Relaxed point defects in Mg4CuAgIn2S8 (Pm)

Each is one defect in a periodic cell, named by the atoms that it adds and removes. Nearby atoms may have rearranged, and its site needn't be the most stable one. Unless it was free, the lattice is the bulk crystal's, which may come from another functional.

Cu in place of one S atom (Ag3Cu4In6Mg12S23, charge -1), loosely relaxed in r2SCAN:
48
Lattice="-6.9224 0 6.5374 -0.0094 -8.0691 6.5396 6.9035 8.0691 6.5418" pbc="T T T"
S -1.199 0.011 2.348
In 1.098 0.035 3.301
S 4.732 6.149 5.6
S -2.312 -1.902 5.69
S -5.868 0.06 5.826
S 1.077 0.069 5.785
S -2.342 1.915 5.771
S 1.096 -3.996 5.876
Mg 2.408 2.085 6.337
In -1.302 -4.036 6.527
Cu -1.185 0.032 6.519
Mg 2.276 -1.968 6.597
Mg -4.612 -1.904 6.558
Cu 1.624 3.999 7.772
S -1.17 4.028 8.686
S -1.163 -0.046 8.869
S 2.28 1.968 8.892
S 2.25 6.048 8.899
S -1.403 -4.037 8.984
S -4.604 -1.92 8.997
S 5.583 4.048 9.028
S 2.286 -2.104 9.083
S -4.63 2.092 9.112
Mg -2.209 2.031 9.642
In 1.13 -0.031 9.828
Mg 4.55 1.972 9.787
Mg 4.533 6.109 9.78
Mg -2.355 -6.109 9.884
Ag -5.82 -4.025 9.866
Mg -2.33 -1.952 9.892
Ag 0.788 4.019 10.204
Ag 0.918 -4.043 10.258
S -2.164 1.917 12.142
S 4.576 1.892 12.237
S -2.35 -1.925 12.318
S 1.057 -0.111 12.326
In -0.67 -4.052 12.5
S 1.178 4.029 12.577
Mg 2.381 -2.132 12.892
Cu -1.214 -0.048 13.057
Cu 5.718 0.004 13.091
Mg 2.272 1.879 13.104
In -1.284 4.036 13.091
Mg -4.633 -6.005 13.155
S -1.196 0.038 15.412
S 2.286 1.967 15.536
Mg -2.234 -2.047 16.17
In 1.095 -0.017 16.4

Cu in place of one S atom (Ag3Cu4In6Mg12S23, charge -3), loosely relaxed in r2SCAN:
48
Lattice="-6.9224 0 6.5374 -0.0094 -8.0691 6.5396 6.9035 8.0691 6.5418" pbc="T T T"
S -1.152 0.107 2.308
In 1.119 -0.076 3.269
Ag 2.72 4.027 3.96
S -2.399 -1.684 5.436
S -5.868 -0.033 5.721
S 0.965 0.15 5.734
S 4.691 6.196 5.846
S 0.893 -3.986 5.945
S -2.49 1.995 5.93
Mg 2.268 2.257 6.233
Mg -4.536 -1.98 6.486
Mg 2.065 -1.94 6.53
Cu -1.29 0.056 6.475
In -1.693 -4.007 6.902
S -1.16 -0.149 8.847
S 2.251 2.04 8.769
S 2.261 6.042 8.781
S 5.631 4.04 8.901
S -4.53 -2.037 8.963
S 2.44 -1.855 8.952
S -4.553 1.853 8.971
S -1.553 4.037 9.368
Mg 4.557 1.98 9.633
Mg 4.57 6.139 9.605
S -0.734 -4.055 9.802
In 1.131 0.037 9.752
Mg -2.289 1.759 9.825
Ag 1.008 4.031 9.801
Mg -2.222 -2.161 9.945
Ag -5.813 -4.099 9.967
Mg -2.167 -5.986 10.059
Cu 0.59 -4.029 11.644
S 4.511 1.698 12.002
S 1.044 -0.122 12.24
S -2.578 -1.825 12.325
S -2.204 1.793 12.302
S 1.217 3.977 12.378
Mg 2.218 -2.307 12.807
In -1.204 3.993 12.931
Mg 2.35 1.865 13.04
Mg -4.818 -6 13.082
Cu -1.15 -0.159 13.054
Cu 5.761 0.102 13.07
In -1.207 -3.896 13.307
S -1.071 0.02 15.369
S 2.456 1.97 15.521
In 1.22 -0.007 16.324
Mg -2.262 -1.772 16.479

Cu in place of one S atom (Ag3Cu4In6Mg12S23, charge +2, atomic moments summing to 0.7 μB), relaxed in r2SCAN:
48
Lattice="-6.9224 0 6.5374 -0.0094 -8.0691 6.5396 6.9035 8.0691 6.5418" pbc="T T T"
S -1.278 -0.026 2.389
In 1.064 0.007 3.159
S 1.048 0.001 5.639
S -2.202 -1.915 5.715
S 1.104 4.098 5.729
S 1.09 -4 5.832
S -5.876 -0.082 5.761
S -2.332 1.954 5.871
Mg -4.489 -2.009 6.46
Mg 2.19 -1.949 6.529
Cu -1.096 -0.007 6.5
In -1.262 -4.05 6.582
Mg 1.714 2.016 6.681
Mg -2.343 1.894 8.647
S -1.169 -0.152 8.815
S -4.641 -1.969 8.907
S 2.266 -1.993 8.933
S -4.705 1.995 8.879
S 5.389 3.8 8.933
S -1.303 4.03 8.892
S 2.37 5.978 8.936
S 2.223 1.889 8.989
S -1.432 -4.089 9.054
Ag 0.994 -4.023 9.725
Mg -2.392 -2 9.778
Ag 1.035 3.984 9.828
Mg 4.64 5.97 9.845
Mg -2.389 -6.138 9.894
Ag -6.023 -3.781 9.897
In 1.046 -0.085 9.858
Mg 4.396 1.817 9.983
S 4.444 -1.789 12.09
S -2.41 -1.833 12.219
S 0.994 0.034 12.322
S 1.266 4.032 12.306
S 4.62 1.878 12.383
Mg -4.798 -6.083 12.981
In -1.259 -3.871 12.963
Mg 2.253 -1.952 13.048
Cu 5.705 -0.099 13.13
Mg 2.278 1.985 13.103
Cu -0.956 -0.485 13.272
In -0.619 5.242 13.49
Cu -0.075 2.112 15.338
S -1.164 0.003 15.441
S 2.188 1.93 15.567
Mg -2.385 -2.036 16.258
In 1.172 -0.215 16.407

Cu in place of one Mg atom (Ag3Cu4In6Mg11S24, charge -1), relaxed in r2SCAN:
48
Lattice="-6.9224 0 6.5374 -0.0094 -8.0691 6.5396 6.9035 8.0691 6.5418" pbc="T T T"
S -1.156 0.017 2.352
In 1.161 0.062 3.269
S -2.271 -1.917 5.731
S -2.273 1.93 5.723
S 4.647 6.133 5.741
S -5.843 0.014 5.768
S 1.052 -0.001 5.763
S 1.182 -4.039 5.869
S 1.168 4.036 5.851
In -1.2 -4.025 6.54
Mg 2.306 -1.958 6.548
Mg 2.339 1.97 6.492
Mg -4.613 -1.964 6.553
Cu -1.174 0.002 6.593
S -1.238 0.098 8.913
S -1.326 -3.998 9.012
S -4.589 -1.962 8.995
S 2.304 -1.948 8.993
S -4.476 1.975 9.027
S 2.336 1.978 8.955
S 5.609 4.027 9.001
S 2.333 6.094 8.976
S -1.384 3.928 9.071
Mg -2.299 -6.08 9.815
Ag 1.111 -4.089 9.821
Mg -2.292 -1.892 9.824
In 1.044 0.036 9.781
Mg 4.608 1.954 9.799
Ag 1.034 4.022 9.82
Mg 4.625 6.104 9.802
Ag -5.808 -4.049 9.854
Cu -2.313 1.934 9.863
S -2.274 1.906 12.186
S -2.273 -1.94 12.298
S 1.051 0.003 12.288
S 4.637 1.928 12.271
S 1.176 4.047 12.39
In -1.23 3.973 13.035
Mg -4.591 -6.095 13.144
Mg 2.287 -1.971 13.057
Cu -1.195 0.019 13.073
Cu 5.737 -0.007 13.092
Mg 2.284 1.972 13.055
In -1.206 -4.055 13.166
S -1.183 -0.027 15.432
S 2.32 1.96 15.504
Mg -2.317 -2.031 16.343
In 1.106 -0.01 16.359

Cu in place of one In atom (Ag3Cu4In5Mg12S24, charge -2), loosely relaxed in r2SCAN:
48
Lattice="-6.9224 0 6.5374 -0.0094 -8.0691 6.5396 6.9035 8.0691 6.5418" pbc="T T T"
S -1.149 0.015 2.353
In 1.146 0.003 3.304
S -2.264 -1.932 5.725
S 4.607 6.162 5.726
S 1.18 -4.035 5.844
S -5.842 0.019 5.766
S 1.06 -0.034 5.779
S -2.224 2.009 5.772
S 1.029 4.025 5.954
Mg -4.6 -1.957 6.537
Mg 2.405 -1.983 6.521
Cu -1.215 0.065 6.535
Mg 2.218 2.039 6.503
In -1.182 -4.029 6.556
S -1.188 -0.017 8.895
S -1.345 4.033 8.915
S -1.292 -4.031 9.006
S -4.56 -1.966 8.982
S 2.308 -1.975 8.982
S -4.599 1.97 8.977
S 2.331 1.965 8.982
S 5.608 4.04 8.974
S 2.34 6.094 8.981
Ag -5.804 -4.057 9.834
In 1.102 -0.007 9.808
Mg -2.277 2.028 9.773
Mg 4.613 1.963 9.787
Ag 0.98 4.022 9.802
Mg 4.621 6.111 9.802
Mg -2.268 -6.08 9.925
Mg -2.275 -1.982 9.935
Ag 1.123 -4.046 10.011
S -2.237 -2.034 12.326
S 1.043 0.005 12.302
S -2.309 1.912 12.272
S 4.638 1.933 12.257
S 1.173 4.045 12.393
Mg 2.202 -2.059 13.04
Cu -1.237 -0.076 13.05
In -1.242 4.034 13.003
Mg -4.51 -6.073 13.059
Cu -1.271 -4.047 13.107
Cu 5.736 -0.007 13.089
Mg 2.293 1.964 13.063
S -1.171 0 15.423
S 2.357 1.953 15.51
Mg -2.294 -2.038 16.301
In 1.115 -0.01 16.353

Cu in place of one In atom (Ag3Cu4In5Mg12S24, charge -1, atomic moments summing to 0.9 μB), relaxed in r2SCAN:
48
Lattice="-6.9224 0 6.5374 -0.0094 -8.0691 6.5396 6.9035 8.0691 6.5418" pbc="T T T"
S -1.157 0.011 2.351
In 1.134 -0.004 3.286
S -2.273 -1.913 5.728
S 4.613 6.137 5.734
S 1.192 -4.036 5.842
S -5.851 0.013 5.762
S 1.073 -0.028 5.774
S -2.226 2.023 5.774
S 1.01 4.08 5.924
In -1.176 -4.024 6.54
Mg -4.616 -1.964 6.537
Mg 2.394 -2.002 6.543
Cu -1.192 0.084 6.537
Mg 2.188 2.053 6.519
S -1.177 -0.018 8.902
S -1.344 4.013 8.909
S -1.287 -4.037 8.994
S -4.558 -1.967 8.987
S 2.327 -1.978 8.997
S -4.599 1.969 8.986
S 2.324 1.979 8.979
S 5.608 4.034 8.998
S 2.332 6.091 8.985
Ag -5.802 -4.056 9.831
In 1.121 -0.002 9.807
Mg -2.289 2.01 9.785
Mg 4.609 1.959 9.795
Ag 0.988 4.027 9.804
Mg 4.615 6.11 9.802
Mg -2.269 -6.082 9.895
Mg -2.271 -1.996 9.891
Ag 1.115 -4.051 9.973
S -2.199 -2.061 12.319
S 1.038 0.025 12.3
S -2.338 1.903 12.282
S 4.642 1.937 12.262
S 1.159 4.04 12.383
Cu -1.241 -0.081 13.03
In -1.232 4.022 13.044
Mg -4.546 -6.089 13.07
Cu -1.238 -4.056 13.108
Mg 2.223 -2.013 13.059
Cu 5.727 -0.013 13.084
Mg 2.302 1.98 13.072
S -1.173 -0.007 15.421
S 2.355 1.957 15.518
Mg -2.278 -2.036 16.32
In 1.117 -0.006 16.353

Mg in place of one S atom (Ag3Cu3In6Mg13S23, charge +2), loosely relaxed in r2SCAN:
48
Lattice="-6.9224 0 6.5374 -0.0094 -8.0691 6.5396 6.9035 8.0691 6.5418" pbc="T T T"
S -1.222 0.018 2.441
In 1.108 -0.046 3.214
S 1.122 0.074 5.744
S 1.077 -3.94 5.796
S -2.387 -1.87 5.808
S -5.971 -0.06 5.815
S 1.224 4.126 5.845
S 4.573 6.204 5.827
Cu -1.157 0.044 5.941
S -2.33 2.013 5.903
Mg -4.779 -2.067 6.523
Mg 2.245 -1.965 6.55
Mg 2.291 2.069 6.544
In -1.253 -3.961 6.589
Mg -2.389 1.864 8.416
S -4.709 1.97 8.885
S 2.358 -2.093 8.983
S -4.568 -1.986 8.97
S 2.388 1.946 8.971
S 2.25 6.062 9.049
S -1.343 -3.967 9.078
S -1.287 3.938 9.074
S 5.53 4.074 9.057
S -1.138 0.237 9.589
Ag -5.897 -4.019 9.771
In 1.327 -0.1 9.783
Mg -2.293 -6.058 9.875
Ag 1.039 -4.09 9.87
Mg -2.332 -1.921 9.889
Mg 4.657 2.014 9.924
Ag 1.154 3.947 9.938
Mg 4.548 6.103 9.873
Mg -0.562 1.99 11.323
S 1.054 0.152 12.335
S -2.318 -1.901 12.352
S 4.613 1.972 12.379
S 0.924 3.888 12.452
Mg -4.905 -6.061 12.98
In -1.109 -3.896 13.12
In -1.771 3.808 13.12
Mg 2.295 -1.875 13.167
Cu 5.648 0.015 13.194
Cu -0.896 -0.438 13.34
Mg 2.345 2.073 13.273
S -1.224 -0.032 15.518
S 2.307 1.959 15.695
In 1.069 -0.032 16.438
Mg -2.305 -2.037 16.476

Mg in place of one S atom (Ag3Cu3In6Mg13S23, charge +4), loosely relaxed in r2SCAN:
48
Lattice="-6.9224 0 6.5374 -0.0094 -8.0691 6.5396 6.9035 8.0691 6.5418" pbc="T T T"
S -1.082 -0.048 2.349
In 1.158 0.007 3.297
S 1.069 -3.715 5.706
S -2.38 -1.88 5.815
S -5.708 0.038 5.807
Cu -1.11 0.003 5.765
S 1.127 0.034 5.758
S -2.306 1.942 5.792
S 4.714 6.132 5.786
S 1.237 3.985 5.889
In -1.225 -4.026 6.584
Mg 2.347 -1.893 6.675
Mg 2.305 1.963 6.686
Mg -3.398 0.042 7.294
S -4.386 -1.776 8.739
S -4.465 1.849 8.699
S -1.102 -4.088 9.059
S 2.466 -2.079 9.096
S 2.376 1.962 9.108
S -1.139 4.034 9.095
S 5.677 4.081 9.101
S 2.356 6.092 9.094
S -4.475 -6.014 9.15
Ag -5.704 -3.88 9.679
Mg -2.159 -6.159 9.802
Mg 4.641 6.114 9.839
Ag 1.293 -4.18 9.932
Mg 4.714 2.026 9.894
Ag 1.246 4.048 10
Mg -2.62 -2.615 10.109
Mg -2.73 2.649 10.145
In 1.769 -0.068 10.202
S -2.261 -1.961 12.365
S -2.331 1.877 12.358
S 4.7 1.9 12.359
S 1.08 -0.094 12.494
S 1.081 3.752 12.467
Mg -4.801 -5.762 12.698
Mg 2.056 5.837 12.765
Cu -1.168 -0.016 13.128
Cu 5.833 -0.024 13.1
In -1.111 -4.023 13.192
Mg 2.383 -2.06 13.2
In -1.262 3.986 13.184
Mg 2.39 1.872 13.257
S -1.113 0.071 15.447
In 1.167 0.04 16.35
Mg -2.089 -1.937 16.395

Mg in place of one S atom (Ag3Cu3In6Mg13S23, charge -2), loosely relaxed in r2SCAN:
48
Lattice="-6.9224 0 6.5374 -0.0094 -8.0691 6.5396 6.9035 8.0691 6.5418" pbc="T T T"
S -1.146 0.153 2.225
In 1.115 0.01 3.24
S -2.436 -1.758 5.295
S -5.878 -0.006 5.718
S 0.969 0.133 5.716
S 0.914 -3.98 5.826
S -2.497 1.906 5.848
S 4.69 6.31 5.798
Mg 2.325 2.225 6.13
Cu -1.296 -0.023 6.394
Mg 2.09 -1.967 6.487
Mg -4.523 -1.912 6.506
In -1.621 -3.963 6.835
Mg 0.571 4.048 8.319
S 2.162 2.088 8.747
S 5.571 4.026 8.68
S 2.201 5.977 8.706
S -1.224 -0.083 8.779
S -4.578 -1.97 8.958
S 2.313 -1.967 8.962
S -4.621 2.033 9.005
Mg 4.645 6.142 9.435
Mg 4.613 1.955 9.491
In 1.051 -0.005 9.728
Ag -5.931 -4.09 9.824
Mg -2.354 1.838 9.838
S -1.244 4.001 9.836
Mg -2.286 -2.073 9.865
Mg -2.259 -6.048 9.983
S -0.868 -4.042 9.99
Ag 2.455 4.11 10.474
Ag 1.757 -4.048 10.717
S 4.5 1.837 11.901
S 1.033 -0.138 12.214
S -2.552 -1.849 12.266
S -2.227 1.717 12.308
In -1.021 -3.982 12.588
Mg 2.314 -2.286 12.644
In -1.229 4.01 12.587
S 1.285 3.979 12.605
Cu -1.15 -0.202 13.043
Cu 5.734 0.217 12.984
Mg 2.365 1.801 13.033
Mg -4.806 -5.957 13.062
S -1.134 -0.101 15.349
S 2.386 1.901 15.498
In 1.134 -0.034 16.338
Mg -2.366 -1.914 16.434

Mg in place of one S atom (Ag3Cu3In6Mg13S23, charge -4), loosely relaxed in r2SCAN:
48
Lattice="-6.9224 0 6.5374 -0.0094 -8.0691 6.5396 6.9035 8.0691 6.5418" pbc="T T T"
S -0.907 0.003 2.483
In 1.876 0.224 3.607
Cu -0.834 -0.047 4.799
S -2.395 1.721 5.429
S 1.144 -3.913 5.615
S -2.281 -1.931 5.561
S -5.869 0.019 5.715
S 1.154 3.926 5.965
S 4.538 6.296 6.084
Mg -4.586 -1.94 6.447
In -1.156 -3.945 6.491
S 0.649 -0.127 6.546
Mg 2.326 -1.959 6.631
Mg 2.116 1.861 6.802
Mg -1.514 0.553 7.525
S -4.562 2.387 8.63
S -4.396 -1.979 8.796
S -1.247 -3.899 8.942
S 5.556 3.939 8.888
S 2.612 -2.053 9.016
S 2.313 6.025 9.105
S 2.207 1.665 9.241
Mg -2.184 -6.063 9.596
Ag -5.838 -3.877 9.566
Mg 4.696 6.086 9.585
Mg -2.182 -1.664 9.794
Mg 4.524 1.92 9.792
In 0.628 -0.539 9.882
Ag 1.138 -3.911 9.996
Mg -2.529 1.987 9.951
Ag 1.36 3.839 10.002
S -1.181 4.025 10.204
S -2.372 -1.901 12.194
S 4.691 1.97 12.299
S -2.48 1.771 12.503
S 1.036 -0.049 12.554
S 1.272 4.005 12.603
Mg -4.653 -5.992 12.837
In -1.27 3.964 12.789
Cu -1.243 -0.115 13.142
Mg 2.323 1.893 13.059
Mg 2.154 -2.077 13.187
Cu 5.786 0.079 13.173
In -1.445 -4.15 13.628
S -1.173 -0.063 15.538
S 2.373 1.98 15.503
In 1.149 0.017 16.305
Mg -2.269 -1.925 16.707

Mg in place of one S atom (Ag3Cu3In6Mg13S23, charge +3, atomic moments summing to 0.6 μB), loosely relaxed in r2SCAN:
48
Lattice="-6.9224 0 6.5374 -0.0094 -8.0691 6.5396 6.9035 8.0691 6.5418" pbc="T T T"
S -1.086 -0.057 2.308
In 1.158 -0.001 3.255
S 1.059 -3.729 5.71
S 1.148 0.027 5.707
S -2.358 -1.853 5.814
S -5.737 0.046 5.778
Cu -1.081 0.024 5.758
S -2.305 1.946 5.802
S 4.685 6.098 5.788
S 1.221 3.993 5.893
In -1.256 -4.07 6.587
Mg 2.319 -1.907 6.707
Mg 2.294 1.966 6.669
Mg -3.349 0.045 7.312
S -4.387 -1.776 8.698
S -4.466 1.846 8.679
S 2.328 1.971 9.041
S -1.126 -4.111 9.079
S 2.471 -2.133 9.08
S -1.111 4.054 9.11
S 5.708 4.069 9.12
S 2.365 6.077 9.146
S -4.456 -6.004 9.159
Ag -5.664 -3.864 9.709
Mg -2.145 -6.184 9.814
Mg 4.635 2.029 9.828
Mg 4.665 6.107 9.845
Ag 1.257 -4.13 9.938
Ag 1.268 3.994 10.039
Mg -2.689 -2.679 10.122
Mg -2.801 2.772 10.145
In 2.35 -0.049 10.468
S -2.347 1.899 12.319
S 4.631 1.882 12.305
S -2.298 -1.972 12.355
S 1.012 -0.109 12.549
S 1.099 3.771 12.51
Mg -4.808 -5.774 12.696
Mg 2.078 5.867 12.696
Cu 5.786 -0.018 13.045
Cu -1.227 -0.007 13.106
In -1.116 -4 13.21
Mg 2.339 -2.037 13.235
In -1.26 3.982 13.193
Mg 2.334 1.827 13.266
S -1.115 0.082 15.427
In 1.158 0.05 16.314
Mg -2.119 -1.923 16.373

Mg in place of one S atom (Ag3Cu3In6Mg13S23, charge -1, atomic moments summing to 0.5 μB), loosely relaxed in r2SCAN:
48
Lattice="-6.9224 0 6.5374 -0.0094 -8.0691 6.5396 6.9035 8.0691 6.5418" pbc="T T T"
S -1.14 0.15 2.203
In 1.107 -0.023 3.236
S -2.453 -1.754 5.275
S -5.873 0.011 5.739
S 0.981 0.02 5.725
S 0.945 -4.009 5.836
S -2.418 1.928 5.892
Mg 2.256 2.068 6.168
Cu -1.297 -0.048 6.384
Mg 2.16 -2.049 6.528
Mg -4.519 -1.901 6.524
In -1.599 -3.972 6.806
Mg 0.642 4.042 8.389
S 2.181 2.093 8.73
S 5.574 4.033 8.658
S 2.193 5.977 8.703
S -1.239 -0.097 8.776
S -4.567 -1.985 8.971
S 2.289 -1.977 9.03
S -4.656 2.058 9.076
Mg 4.662 6.152 9.42
Mg 4.648 1.961 9.493
In 1.031 0.027 9.712
Ag -5.962 -4.09 9.84
Mg -2.354 1.842 9.792
S -1.27 4.01 9.758
S -0.927 -4.061 9.861
Mg -2.3 -2.056 9.909
Mg -2.284 -6.093 9.993
Ag 2.597 4.103 10.524
Ag 1.576 -4.022 10.73
S 4.491 1.813 11.89
S 0.986 -0.029 12.201
S -2.43 -1.925 12.35
S 4.625 -1.79 12.31
S -2.304 1.763 12.268
In -0.895 -4.041 12.466
In -1.218 4.016 12.582
S 1.281 4.008 12.592
Mg 2.249 -2.093 12.687
Cu -1.202 -0.124 13.02
Cu 5.725 0.181 12.957
Mg 2.374 1.855 13.049
Mg -4.766 -5.955 13.106
S -1.123 -0.076 15.328
S 2.378 1.914 15.505
Mg -2.349 -1.889 16.398
In 1.129 -0.017 16.354

Mg in place of one Ag atom (Ag2Cu3In6Mg13S24, charge +1), loosely relaxed in r2SCAN:
48
Lattice="-6.9224 0 6.5374 -0.0094 -8.0691 6.5396 6.9035 8.0691 6.5418" pbc="T T T"
S -1.169 -0.003 2.343
In 1.094 -0.035 3.299
S -2.276 1.909 5.742
S 1.16 4.033 5.703
S 4.637 6.132 5.738
S -2.275 -1.928 5.751
S -5.863 -0.007 5.76
S 1.054 0.003 5.777
S 1.186 -4.029 5.902
In -1.207 -4.037 6.516
Mg -4.627 -1.975 6.53
Mg 2.303 -1.958 6.537
Cu -1.172 -0.01 6.549
Mg 2.31 1.972 6.519
S -1.179 0 8.883
S -4.576 -1.962 8.985
S 2.29 -2.028 9.023
S -4.627 2.016 9.012
S 2.335 1.954 8.959
S -1.298 4.035 8.985
S 5.613 4.037 9.037
S 2.314 6.086 8.966
S -1.212 -4.035 9.059
Mg -2.314 -6.121 9.82
Mg 1.13 -4.042 9.771
Mg -2.307 -1.954 9.829
In 1.094 0.031 9.836
Mg -2.284 1.974 9.814
Mg 4.616 1.97 9.831
Mg 4.595 6.096 9.817
Ag -5.806 -4.038 9.877
Ag 1.108 4.009 9.854
S -2.281 -1.91 12.287
S 1.042 -0.006 12.307
S -2.279 1.935 12.268
S 4.63 1.92 12.301
S 1.167 4.03 12.391
Mg -4.631 -6.117 13.059
In -1.242 -4.037 13.055
Mg 2.296 -1.969 13.067
Cu -1.178 0.02 13.095
Cu 5.73 -0.013 13.086
Mg 2.282 1.97 13.089
In -1.198 4.036 13.1
S -1.193 0.004 15.426
S 2.317 1.975 15.533
Mg -2.281 -1.968 16.36
In 1.099 -0.01 16.351

Mg in place of one Cu atom (Ag3Cu2In6Mg13S24, charge +1), relaxed in r2SCAN:
48
Lattice="-6.9224 0 6.5374 -0.0094 -8.0691 6.5396 6.9035 8.0691 6.5418" pbc="T T T"
S -1.169 -0.001 2.37
In 1.138 -0.005 3.212
S -2.33 -1.998 5.702
S 1.15 0.007 5.734
S -2.312 2.017 5.702
S 1.157 -4.002 5.837
S -5.864 0.004 5.766
S 1.184 4.033 5.848
S 4.641 6.142 5.759
In -1.2 -4.099 6.541
Mg -4.684 -1.992 6.53
Mg -1.165 0.003 6.513
Mg 2.338 -1.995 6.568
Mg 2.344 2.01 6.562
S -1.293 -4.025 9.005
S -4.575 -1.979 8.968
S 2.329 -1.987 8.999
S -1.164 -0.002 8.96
S -4.573 1.968 8.952
S 2.326 1.972 8.992
S -1.309 4.036 9.025
S 5.61 4.026 9.018
S 2.303 6.093 8.98
Mg -2.318 -6.083 9.759
Ag -5.809 -4.049 9.833
Mg -2.316 -1.998 9.841
Mg -2.317 1.996 9.846
Mg 4.617 1.963 9.818
Mg 4.587 6.078 9.757
Ag 1.104 -4.064 9.853
In 1.175 -0.008 9.857
Ag 1.097 4.026 9.86
S -2.273 -1.908 12.287
S 1.038 -0.011 12.316
S -2.271 1.92 12.286
S 4.618 1.897 12.285
S 1.156 4.016 12.391
Mg -4.68 -6.07 13.054
In -1.172 -3.966 13.112
Mg 2.293 -1.968 13.082
Cu -1.173 0.01 13.107
Cu 5.731 -0.01 13.104
Mg 2.273 1.961 13.084
In -1.21 4.031 13.083
S -1.195 -0.005 15.431
S 2.305 1.962 15.522
Mg -2.305 -1.964 16.377
In 1.088 -0.008 16.356

In in place of one S atom (Ag3Cu3In7Mg12S23, charge +1), relaxed in r2SCAN:
48
Lattice="-6.9224 0 6.5374 -0.0094 -8.0691 6.5396 6.9035 8.0691 6.5418" pbc="T T T"
S -1.234 -0.03 2.383
In 1.078 -0.054 3.352
S 0.978 -4.221 5.8
S -2.311 -1.925 5.832
S -5.898 0.03 5.834
S 0.966 -0.043 5.817
S -2.367 1.929 5.763
Mg 2.037 -2.178 6.464
In -1.352 -4.074 6.639
Mg -4.643 -1.927 6.601
Cu -1.249 0.067 6.597
In 2.092 4.09 6.67
Mg 3.125 0.655 6.771
S 2.248 -1.982 8.93
S -1.221 -0.004 8.919
S 2.365 1.831 8.86
S -1.375 4.07 8.867
S -4.689 -2.046 9.03
S 5.612 4.033 9.036
S 2.341 6.09 8.978
S -1.477 -4.01 9.115
S -4.638 1.939 9.093
Ag 0.974 -4.067 9.531
Ag 0.981 3.915 9.641
Mg -2.277 2.036 9.746
Ag -5.755 -4.281 9.757
Mg -2.374 -6.139 9.906
Mg -2.429 -1.872 9.923
In 1.042 -0.05 9.869
Mg 4.583 1.988 9.878
Mg 4.612 6.054 9.949
S 4.606 -1.833 12.226
S -2.082 1.982 12.199
S 1.058 4.228 12.224
S 1.088 -0.011 12.345
S 4.445 1.891 12.338
S -2.578 -1.639 12.357
In -0.941 -3.909 12.77
Mg 2.013 2.182 12.918
Cu 5.735 0.029 13.133
In -1.283 4.15 13.098
Mg -4.622 -6.104 13.176
Cu -1.089 0.043 13.156
Mg 3.113 -0.515 13.704
S 2.339 1.708 15.333
S -1.242 0.017 15.465
Mg -2.374 -2.015 16.291
In 1.005 -0.077 16.463

In in place of one S atom (Ag3Cu3In7Mg12S23, charge +3), relaxed in r2SCAN:
48
Lattice="-6.9224 0 6.5374 -0.0094 -8.0691 6.5396 6.9035 8.0691 6.5418" pbc="T T T"
S -1.145 0.014 2.417
In 1.159 0.009 3.228
S 1.163 -3.968 5.845
S -2.228 -1.925 5.798
S -5.881 -0.045 5.775
S 1.3 0.175 5.775
S 4.666 6.136 5.761
S -2.181 2.02 5.934
S 1.193 3.969 5.896
In 3.737 1.57 6.398
Mg -4.622 -1.996 6.511
Cu -0.972 -0.144 6.503
In -1.172 -4.047 6.639
Mg 2.243 -1.954 6.59
Mg 0.55 2.063 7.336
Mg -2.365 1.984 8.683
S -0.899 0.075 8.829
S -1.075 4 8.821
S 2.468 1.883 8.89
S -4.685 2.026 8.894
S 2.467 -2.035 9.015
S -4.563 -1.944 8.953
S 2.389 6.073 9.04
S -1.278 -3.988 9.118
S 5.647 4.016 9.082
Mg -2.266 -1.854 9.64
Mg -2.237 -6.09 9.908
Ag -5.774 -3.998 9.859
Ag 1.13 -3.993 9.909
Ag 1.278 3.983 9.903
Mg 4.668 6.105 9.875
In 1.343 -0.096 9.966
Mg 4.72 1.978 9.976
S -2.367 -1.662 12.14
S 1.094 -0.023 12.405
S 4.648 1.911 12.394
S 1.154 3.952 12.399
In -1.22 -3.687 12.852
Mg -4.746 -6.082 12.977
Mg 2.342 -2.043 13.16
Cu 5.735 -0.019 13.154
Mg 2.334 1.969 13.24
In -1.162 4.117 13.181
Cu -1.016 -0.246 13.271
S -1.144 -0.003 15.496
S 2.374 1.988 15.667
Mg -2.169 -2.067 16.383
In 1.184 -0.021 16.395

In in place of one S atom (Ag3Cu3In7Mg12S23, charge -1, atomic moments summing to 0.9 μB), loosely relaxed in r2SCAN:
48
Lattice="-6.9224 0 6.5374 -0.0094 -8.0691 6.5396 6.9035 8.0691 6.5418" pbc="T T T"
S -1.152 0.025 2.355
In 1.149 0.082 3.271
S -2.335 -1.911 5.713
S 0.957 0.018 5.737
S -2.301 1.916 5.728
S 1.165 -3.904 5.849
S -5.859 0.026 5.76
S 1.129 4.089 5.812
S 4.684 6.208 5.801
In -1.222 -3.987 6.503
Cu -1.222 -0.042 6.457
Mg -4.625 -1.922 6.582
Mg 2.303 -1.857 6.565
Mg 2.085 2.013 6.606
S -1.085 -0.098 8.758
S -4.704 2.046 8.796
S -1.335 -4.006 8.994
S -4.548 -1.889 9.022
S 2.373 -1.914 9.004
S 2.298 2.019 9.042
S -1.297 4.011 8.99
S 2.323 6.062 8.995
S 5.667 4.086 9.13
Mg -2.376 1.879 9.4
Mg -2.277 -6.09 9.805
Ag -5.742 -4.011 9.829
Ag 1.089 -3.971 9.812
Mg -2.275 -1.924 9.834
Mg 4.632 2.02 9.793
Mg 4.622 6.114 9.804
In 1.12 0.03 9.868
Ag 1.053 4.05 10.02
In -2.324 1.482 12.105
S -2.284 -1.957 12.29
S 1.151 -0.016 12.349
S 4.647 1.955 12.279
S 1.231 4.098 12.516
Mg -4.691 -6.019 12.918
In -1.236 -4.031 13.066
Mg 2.378 -2 13.092
Cu 5.743 0.044 13.107
Mg 2.314 2.034 13.101
In -1.304 3.871 13.079
Cu -0.916 -0.349 13.267
S -1.17 -0.041 15.502
S 2.335 1.952 15.557
In 1.126 -0.036 16.372
Mg -2.29 -2.015 16.459
